Relaxed structures from a DFT study of an O vacancy in amorphous In-Ga-Zn oxide (In:Ga:Zn = 2:1:3)

They can include metastable forms and reference structures, such as a clean host or a free molecule. Learned potentials proposed many of the starting structures, and made any amorphous part.

A periodic cell (Ga12In24O89Zn36), relaxed in r2SCAN:
161
Lattice="12.5601 0 0 0 12.5601 0 0 0 12.5601" pbc="T T T"
O 3.106 0.546 0.079
O 12.537 1.352 0.213
O 0.928 10.997 0.241
O 5.608 2.226 0.441
In 8.566 2.639 0.434
Zn 2.89 8.255 0.36
In 9.183 9.716 0.384
O 8.816 4.92 0.529
Zn 10.715 5.053 0.473
Ga 6.149 0.478 0.724
In 3.484 2.498 1.031
Zn 12.234 7.82 1.075
O 10.238 11.664 1.052
O 7.112 9.948 1.191
O 7.823 0.794 1.299
In 3.107 11.265 1.308
O 10.291 1.77 1.399
O 1.385 3.23 1.445
O 3.669 4.895 1.516
O 6.637 6.577 1.468
O 11.919 5.978 1.573
Zn 12.129 11.195 1.634
In 1.572 5.393 1.744
O 1.644 7.562 1.688
O 5.253 11.898 1.858
Ga 7.735 5.244 2.206
Zn 7.396 8.189 2.24
O 9.317 8.678 2.176
In 12.34 2.035 2.292
Ga 9.29 0.274 2.36
O 7.917 3.379 2.374
Zn 4.971 5.982 2.399
O 12.175 9.315 2.39
O 3.335 9.62 2.726
Ga 6.527 10.851 2.887
O 2.595 12.525 2.851
O 12.168 0.008 2.986
O 4.36 2.296 2.966
Zn 10.942 5.706 3.241
O 9.006 6.098 3.18
Zn 6.149 3.071 3.266
O 11.357 3.742 3.384
Ga 10.618 8.941 3.433
In 1.499 8.989 3.426
O 8.176 11.586 3.394
Zn 4.347 0.38 3.469
Zn 9.428 3.14 3.728
O 6.212 4.995 3.654
O 6.461 9.172 3.772
Zn 2.916 3.252 3.918
O 1.727 4.888 3.876
O 9.518 1.194 4.002
O 4.248 6.895 4.012
O 1.21 2.145 4.102
Zn 4.518 8.867 4.079
O 11.1 7.363 4.284
Zn 11.38 11.215 4.295
O 5.634 11.912 4.431
In 1.304 0.037 4.492
O 0.757 10.527 4.612
Zn 2.56 6.3 4.834
Zn 9.123 10.409 4.821
O 6.984 2.458 4.91
In 7.45 0.387 5.108
In 0.209 3.736 5.051
In 8.715 6.488 5.165
O 9.249 4.353 5.345
O 1.668 7.942 5.293
O 4.016 3.597 5.534
In 5.258 5.604 5.459
O 8.813 8.597 5.61
Zn 10.58 1.078 5.796
Zn 12.343 7.501 5.757
O 11.962 12.323 5.794
O 2.849 0.19 5.983
O 4.633 9.373 6.032
O 7.835 11.075 6.146
O 12.363 5.573 6.189
O 6.846 6.776 6.214
In 6.781 9.072 6.175
Zn 4.716 11.818 6.196
Zn 5.571 2.716 6.281
Zn 8.286 2.925 6.328
O 11.435 2.745 6.409
Zn 2.957 2.152 6.534
Zn 0.148 10.626 6.529
O 8.847 1.092 6.641
O 5.852 0.908 6.724
O 3.454 6.261 6.725
O 1.449 3.373 6.882
O 11.704 8.9 6.964
In 10.556 4.571 7.09
O 9.457 6.38 7.213
In 3.015 8.444 7.162
Zn 9.866 8.346 7.293
O 5.859 4.485 7.392
In 1.315 5.329 7.705
O 1.704 10.125 7.651
Zn 8.403 12.056 7.743
O 8.668 3.75 8.08
Zn 4.207 4.973 8.144
In 7.624 5.638 8.102
O 7.078 9.296 8.247
O 4.625 11.592 8.203
In 2.485 12.121 8.162
O 0.45 0.222 8.327
O 3.243 1.57 8.323
In 0.14 2.351 8.265
O 1.445 7.279 8.495
O 10.133 11.468 8.475
Zn 5.593 0.805 8.615
Zn 0.307 8.829 8.554
O 12.018 4.428 8.707
Zn 5.42 10.024 8.89
O 10.806 1.749 9.08
O 3.89 8.735 9.108
Ga 11.411 0.019 9.214
O 7.567 0.51 9.199
O 2.724 4.787 9.249
O 9.491 8.544 9.218
In 8.842 2.203 9.573
O 6.778 6.753 9.659
Zn 3.055 2.76 9.815
Ga 10.143 10.186 9.759
Ga 7.664 8.514 9.92
O 11.962 9.854 9.859
O 9.372 5.61 10.144
O 5.059 1.861 10.18
Ga 11.124 5.028 10.213
O 1.128 2.126 10.251
Zn 4.99 7.545 10.308
O 2.693 11.754 10.295
O 11.954 6.652 10.532
Zn 3.029 9.824 10.534
In 1.576 6.719 10.582
O 6.078 9.202 10.681
Zn 10.259 7.511 10.841
Zn 7.894 12.252 10.946
Zn 4.272 0.241 11.044
O 8.883 10.582 11.044
O 11.713 12.144 11.006
O 7.712 3.21 11.091
Ga 5.85 3.058 11.326
O 1.529 8.735 11.301
In 1.23 0.245 11.471
O 9.27 1.101 11.466
O 5.705 4.878 11.503
In 7.668 5.76 11.492
O 3.595 6.999 11.502
O 8.462 7.854 11.632
Ga 0.058 9.834 11.582
O 3.198 3.32 11.697
O 11.335 3.892 11.656
O 6.048 12.069 11.695
In 0.836 3.361 11.905
Zn 3.818 5.161 12.091
O 1.414 5.374 12.144
O 11.188 8.879 12.332
Zn 5.815 10.107 12.343
Ga 10.807 0.597 12.392
O 3.847 9.905 12.421

A periodic cell (Ga12In24O89Zn36), relaxed in HSE06:
161
Lattice="12.5601 0 0 0 12.5601 0 0 0 12.5601" pbc="T T T"
O 3.098 0.544 0.094
O 12.541 1.346 0.226
O 0.923 10.994 0.234
O 5.599 2.214 0.436
In 8.572 2.642 0.438
Zn 2.892 8.254 0.362
In 9.19 9.717 0.388
O 8.812 4.922 0.524
Zn 10.713 5.042 0.473
Ga 6.159 0.477 0.722
In 3.485 2.5 1.025
Zn 12.238 7.815 1.084
O 10.24 11.679 1.063
O 7.122 9.965 1.187
O 7.829 0.809 1.294
In 3.12 11.263 1.317
O 10.296 1.789 1.39
O 1.389 3.226 1.446
O 3.66 4.902 1.51
O 6.639 6.584 1.501
O 11.919 5.971 1.571
Zn 12.132 11.2 1.63
In 1.573 5.39 1.737
O 1.645 7.553 1.691
O 5.265 11.906 1.862
Ga 7.743 5.253 2.201
Zn 7.389 8.21 2.235
O 9.317 8.685 2.173
In 12.342 2.038 2.296
Ga 9.292 0.29 2.357
O 7.92 3.392 2.364
Zn 4.971 5.971 2.399
O 12.178 9.313 2.398
O 3.323 9.611 2.722
Ga 6.53 10.865 2.888
O 2.602 12.498 2.864
O 12.188 0.018 2.978
O 4.35 2.307 2.951
Zn 10.954 5.705 3.243
O 9.014 6.077 3.194
Zn 6.156 3.069 3.26
O 11.371 3.739 3.394
Ga 10.617 8.939 3.43
In 1.498 8.991 3.422
O 8.162 11.618 3.404
Zn 4.349 0.394 3.454
Zn 9.432 3.145 3.723
O 6.198 4.981 3.66
O 6.454 9.194 3.764
Zn 2.905 3.259 3.914
O 1.71 4.892 3.87
O 9.555 1.201 3.985
O 4.245 6.888 4.004
O 1.204 2.144 4.113
Zn 4.517 8.861 4.079
O 11.088 7.364 4.289
Zn 11.393 11.229 4.283
O 5.623 11.931 4.442
In 1.306 0.037 4.489
O 0.767 10.531 4.598
Zn 2.557 6.301 4.83
Zn 9.097 10.408 4.821
O 6.992 2.436 4.896
In 7.435 0.377 5.121
In 0.208 3.731 5.062
In 8.732 6.49 5.164
O 1.66 7.943 5.274
O 9.246 4.351 5.355
In 5.263 5.628 5.439
O 3.982 3.583 5.547
O 8.801 8.59 5.614
Zn 10.599 1.082 5.776
Zn 12.345 7.491 5.752
O 11.976 12.316 5.793
O 2.823 0.191 5.997
O 4.643 9.305 6.039
Zn 5.567 2.731 6.24
O 12.357 5.563 6.202
O 6.86 6.766 6.187
In 6.778 9.064 6.174
O 7.817 11.071 6.157
Zn 4.703 11.895 6.208
Zn 8.296 2.91 6.325
O 11.427 2.754 6.415
Zn 0.166 10.603 6.507
O 8.854 1.077 6.609
Zn 2.925 2.151 6.554
O 5.858 0.939 6.738
O 3.466 6.279 6.702
O 1.42 3.373 6.905
O 11.709 8.885 6.968
In 10.541 4.566 7.094
O 9.443 6.367 7.214
In 3.021 8.436 7.166
O 5.85 4.496 7.345
Zn 9.865 8.338 7.294
In 1.268 5.318 7.74
O 1.713 10.118 7.652
Zn 8.426 12.07 7.74
In 7.588 5.633 8.047
O 8.648 3.753 8.086
Zn 4.169 4.961 8.067
O 7.061 9.254 8.236
O 4.62 11.596 8.201
In 2.477 12.124 8.176
O 0.448 0.237 8.34
O 3.239 1.559 8.333
In 0.122 2.349 8.276
O 1.448 7.263 8.509
O 10.136 11.472 8.5
Zn 5.598 0.809 8.624
Zn 0.314 8.832 8.555
O 11.998 4.423 8.707
Zn 5.414 10.011 8.861
O 10.794 1.75 9.077
O 3.881 8.741 9.11
Ga 11.412 0.026 9.226
O 7.584 0.524 9.201
O 2.72 4.765 9.218
O 9.482 8.559 9.218
In 8.843 2.212 9.582
O 6.788 6.721 9.636
Zn 3.04 2.765 9.812
Ga 10.143 10.187 9.775
Ga 7.655 8.48 9.905
O 11.957 9.847 9.873
O 5.061 1.867 10.187
Ga 11.15 5.028 10.23
O 9.409 5.604 10.181
O 1.119 2.128 10.267
Zn 4.987 7.552 10.303
O 2.685 11.763 10.304
O 11.969 6.654 10.534
Zn 3.025 9.833 10.546
In 1.575 6.728 10.598
O 6.084 9.191 10.67
Zn 10.254 7.504 10.823
Zn 7.911 12.261 10.947
O 11.721 12.16 11.01
Zn 4.266 0.258 11.06
O 7.716 3.197 11.102
O 8.909 10.595 11.071
Ga 5.854 3.055 11.333
O 1.53 8.735 11.307
In 1.227 0.246 11.485
O 9.282 1.115 11.47
O 5.73 4.874 11.515
In 7.689 5.741 11.466
O 3.591 6.995 11.495
O 8.45 7.84 11.613
Ga 0.055 9.825 11.588
O 3.201 3.317 11.702
O 11.367 3.897 11.665
O 6.056 12.076 11.696
In 0.85 3.359 11.916
Zn 3.833 5.159 12.09
O 1.42 5.368 12.14
O 11.188 8.876 12.34
Zn 5.828 10.111 12.327
Ga 10.812 0.606 12.398
O 3.852 9.91 12.434

A periodic cell (Ga12In24O89Zn36), relaxed in r2SCAN:
161
Lattice="12.5601 0 0 0 12.5601 0 0 0 12.5601" pbc="T T T"
O 3.091 0.659 0.032
O 12.531 1.373 0.199
Zn 2.903 8.275 0.186
O 3.909 9.871 0.156
In 8.574 2.649 0.324
O 0.919 11.059 0.263
O 5.647 2.249 0.446
In 9.225 9.741 0.442
O 8.831 4.912 0.505
Zn 10.719 5.195 0.453
Ga 6.074 0.484 0.645
O 7.83 0.686 1
In 3.543 2.621 0.97
In 2.999 11.388 1.138
O 10.287 11.644 1.08
Zn 12.456 7.907 1.191
O 7.144 9.952 1.16
O 10.255 1.754 1.349
O 1.438 3.245 1.372
O 3.741 4.88 1.474
O 6.686 6.561 1.458
O 11.964 6.027 1.574
O 1.793 7.526 1.551
In 1.641 5.419 1.683
Zn 12.185 11.166 1.795
O 5.197 11.935 1.816
Ga 9.146 0.241 2.196
Ga 7.757 5.191 2.198
Zn 7.421 8.191 2.221
In 12.401 2.074 2.263
O 7.936 3.309 2.324
O 9.345 8.813 2.309
Zn 5.027 5.97 2.402
O 12.419 9.355 2.566
Ga 6.412 10.839 2.819
O 4.337 2.25 2.932
O 12.268 0.112 2.987
O 2.575 12.117 2.98
Zn 10.966 5.694 3.229
O 9.023 6.075 3.162
Zn 6.152 3.027 3.252
O 11.406 3.709 3.345
O 8.05 11.592 3.318
Zn 4.259 0.354 3.442
Ga 10.805 8.908 3.419
O 6.263 4.951 3.641
Zn 9.487 3.075 3.651
O 6.376 9.156 3.67
In 1.925 9.331 3.658
O 1.776 4.89 3.821
O 9.431 1.102 3.852
Zn 2.973 3.272 3.917
O 4.296 6.826 4.026
O 1.303 2.128 4.072
Zn 4.495 8.802 4.123
O 11.086 7.326 4.313
Zn 10.828 12.415 4.295
O 5.555 11.894 4.402
O 10.587 10.437 4.464
In 1.27 0.04 4.62
Zn 8.69 10.23 4.682
Zn 2.553 6.342 4.778
O 6.997 2.409 4.891
In 0.27 3.727 5.017
O 1.066 10.589 5.028
In 7.37 0.333 5.092
In 8.681 6.413 5.161
O 9.325 4.286 5.279
O 1.689 7.918 5.429
O 4.137 3.577 5.499
In 5.263 5.538 5.477
Zn 12.373 7.477 5.734
O 8.711 8.513 5.66
O 11.91 12.489 5.886
O 2.921 0.254 6.009
Zn 11.982 10.516 6.002
O 4.665 9.319 6.067
O 7.597 11.01 6.133
Zn 8.384 2.841 6.222
O 12.37 5.558 6.159
Zn 4.735 11.779 6.206
O 6.828 6.696 6.265
Zn 5.685 2.74 6.368
O 11.567 2.781 6.446
In 6.729 8.947 6.375
Zn 3.058 2.203 6.519
O 8.8 0.959 6.605
O 5.825 0.905 6.737
O 3.461 6.203 6.734
Zn 10.682 1.106 6.757
O 1.54 3.467 6.779
O 11.624 8.858 6.942
In 10.625 4.545 7.071
O 9.461 6.297 7.192
In 3.026 8.386 7.151
Zn 9.819 8.25 7.306
O 5.896 4.433 7.497
In 1.37 5.381 7.641
Zn 8.328 11.844 7.723
O 8.726 3.622 7.992
O 1.922 10.037 8.057
In 2.462 12.132 8.104
Zn 4.244 5 8.199
In 7.719 5.516 8.226
O 4.626 11.604 8.237
O 2.808 1.682 8.336
In 0.408 2.364 8.293
O 0.471 0.224 8.437
Zn 0.3 8.97 8.432
O 7.185 9.482 8.363
O 10.158 11.415 8.422
O 1.347 7.285 8.518
Zn 5.771 0.699 8.63
O 12.046 4.401 8.749
O 10.791 1.643 8.814
O 4.041 8.619 9.011
Zn 5.433 10.057 9.002
O 7.646 0.375 9.2
O 2.709 4.816 9.239
O 9.513 8.472 9.248
Ga 11.424 12.521 9.241
In 8.835 2.138 9.527
O 6.832 6.814 9.63
Ga 10.113 10.152 9.725
Zn 3.073 2.836 9.836
O 11.907 9.767 9.9
O 5.048 1.801 10.043
O 9.223 5.454 10.016
Ga 7.701 8.536 9.973
Zn 2.72 9.762 9.955
Ga 11.004 5.004 10.164
Zn 5.039 7.493 10.273
O 2.685 11.738 10.301
O 1.149 2.208 10.361
In 1.522 6.678 10.557
O 11.871 6.547 10.699
O 6.09 9.16 10.735
Zn 4.258 0.211 10.931
O 7.618 3.038 11.026
Zn 10.381 7.649 10.972
O 11.749 12.116 11.018
Zn 7.923 12.245 11.021
O 8.909 10.552 11.062
O 1.54 8.774 11.21
Ga 5.713 3.074 11.28
In 1.234 0.287 11.412
O 9.388 1.078 11.357
O 3.569 6.992 11.385
O 5.82 4.943 11.468
In 7.694 5.834 11.52
O 3.673 3.385 11.584
Ga 0.077 9.879 11.597
O 6.002 12.045 11.632
O 11.15 3.89 11.657
O 8.559 7.852 11.682
In 0.602 3.383 11.939
O 1.48 5.26 12.067
Zn 3.935 5.256 12.068
Ga 10.83 0.575 12.412
Zn 5.793 10.101 12.357
O 11.28 8.913 12.466

A periodic cell (Ga12In24O89Zn36), relaxed in HSE06:
161
Lattice="12.5601 0 0 0 12.5601 0 0 0 12.5601" pbc="T T T"
O 3.087 0.657 0.04
O 12.534 1.378 0.209
Zn 2.909 8.277 0.184
O 3.924 9.868 0.217
In 8.581 2.659 0.327
O 0.926 11.061 0.26
O 5.635 2.235 0.444
Zn 10.726 5.196 0.439
In 9.238 9.765 0.45
O 8.833 4.925 0.495
Ga 6.087 0.482 0.638
O 7.835 0.707 1
In 3.546 2.627 0.967
O 7.162 9.973 1.149
In 3.001 11.396 1.145
O 10.289 11.664 1.088
Zn 12.457 7.9 1.2
O 10.257 1.777 1.332
O 1.441 3.243 1.369
O 3.736 4.883 1.471
O 6.686 6.566 1.494
O 1.789 7.5 1.525
O 11.963 6.018 1.573
In 1.643 5.413 1.672
Zn 12.196 11.174 1.796
O 5.215 11.948 1.82
Ga 9.146 0.259 2.191
Ga 7.772 5.206 2.192
Zn 7.414 8.215 2.205
In 12.412 2.082 2.269
O 7.942 3.33 2.311
O 9.351 8.813 2.292
Zn 5.031 5.952 2.416
O 12.415 9.36 2.558
Ga 6.418 10.853 2.814
O 4.335 2.268 2.922
O 12.284 0.128 2.98
O 2.583 12.135 2.972
Zn 10.983 5.7 3.236
O 9.035 6.057 3.183
Zn 6.168 3.032 3.252
O 8.042 11.615 3.327
Zn 4.268 0.368 3.422
O 11.427 3.704 3.354
Ga 10.806 8.911 3.41
Zn 9.501 3.078 3.64
O 6.363 9.177 3.644
O 6.265 4.944 3.663
In 1.928 9.333 3.674
O 9.463 1.107 3.828
O 1.764 4.896 3.818
Zn 2.97 3.282 3.914
O 4.293 6.806 4.034
O 1.304 2.133 4.091
Zn 4.497 8.787 4.126
O 11.114 7.339 4.297
Zn 10.842 12.41 4.283
O 5.545 11.912 4.414
O 10.573 10.433 4.454
In 1.275 0.042 4.612
Zn 8.681 10.227 4.69
Zn 2.545 6.35 4.778
O 7.005 2.382 4.881
In 0.273 3.724 5.031
O 1.053 10.599 5
In 7.359 0.317 5.1
In 8.657 6.388 5.164
O 9.326 4.277 5.284
O 4.118 3.572 5.513
In 5.255 5.538 5.475
O 1.689 7.922 5.455
O 8.694 8.491 5.649
Zn 12.372 7.472 5.74
O 11.916 12.487 5.872
O 2.894 0.255 6.026
Zn 11.98 10.513 5.985
O 4.68 9.242 6.077
O 7.598 11 6.145
Zn 8.401 2.817 6.211
O 12.372 5.551 6.172
Zn 4.721 11.853 6.217
Zn 5.686 2.746 6.337
O 6.826 6.676 6.251
In 6.73 8.926 6.375
Zn 3.027 2.204 6.535
O 11.563 2.793 6.451
O 8.826 0.937 6.562
O 3.447 6.199 6.735
O 5.84 0.923 6.753
Zn 10.709 1.105 6.763
O 1.517 3.467 6.807
O 11.618 8.859 6.944
In 10.618 4.541 7.067
O 9.446 6.279 7.185
In 3.028 8.38 7.154
Zn 9.813 8.235 7.297
O 5.898 4.431 7.479
In 1.356 5.379 7.661
Zn 8.355 11.876 7.708
O 8.714 3.603 7.987
O 1.915 10.037 8.05
In 2.448 12.14 8.119
Zn 4.233 4.992 8.162
In 7.709 5.492 8.209
O 4.615 11.609 8.24
In 0.396 2.374 8.311
O 0.46 0.245 8.427
O 2.813 1.673 8.351
Zn 0.293 8.965 8.434
O 7.164 9.428 8.353
O 10.163 11.428 8.446
Zn 5.772 0.703 8.642
O 1.332 7.267 8.551
O 12.029 4.404 8.746
O 10.786 1.649 8.819
O 4.024 8.624 9.011
Zn 5.428 10.042 8.971
O 7.659 0.391 9.194
O 2.712 4.798 9.222
O 9.504 8.485 9.241
Ga 11.427 12.535 9.257
In 8.839 2.146 9.537
O 6.824 6.78 9.613
Ga 10.108 10.155 9.73
Zn 3.063 2.845 9.843
Zn 2.695 9.767 9.939
O 11.899 9.766 9.912
O 9.216 5.417 9.995
Ga 7.688 8.495 9.958
O 5.052 1.803 10.056
Ga 11 5.005 10.164
Zn 5.028 7.505 10.271
O 2.67 11.744 10.308
O 1.14 2.207 10.372
In 1.506 6.684 10.582
O 11.852 6.542 10.721
O 6.093 9.15 10.727
Zn 4.251 0.22 10.941
O 7.625 3.023 11.041
Zn 10.382 7.676 10.971
O 11.766 12.133 11.024
Zn 7.935 12.248 11.01
O 8.934 10.563 11.083
O 1.535 8.778 11.212
Ga 5.717 3.068 11.291
In 1.236 0.294 11.43
O 9.399 1.08 11.352
O 3.559 6.984 11.381
O 5.844 4.931 11.483
In 7.713 5.809 11.489
O 3.681 3.385 11.592
O 11.162 3.892 11.649
Ga 0.076 9.883 11.602
O 6.007 12.047 11.631
O 8.547 7.827 11.653
In 0.598 3.379 11.944
O 1.464 5.248 12.06
Zn 3.957 5.256 12.069
Zn 5.798 10.102 12.346
Ga 10.833 0.589 12.415
O 11.278 8.923 12.469
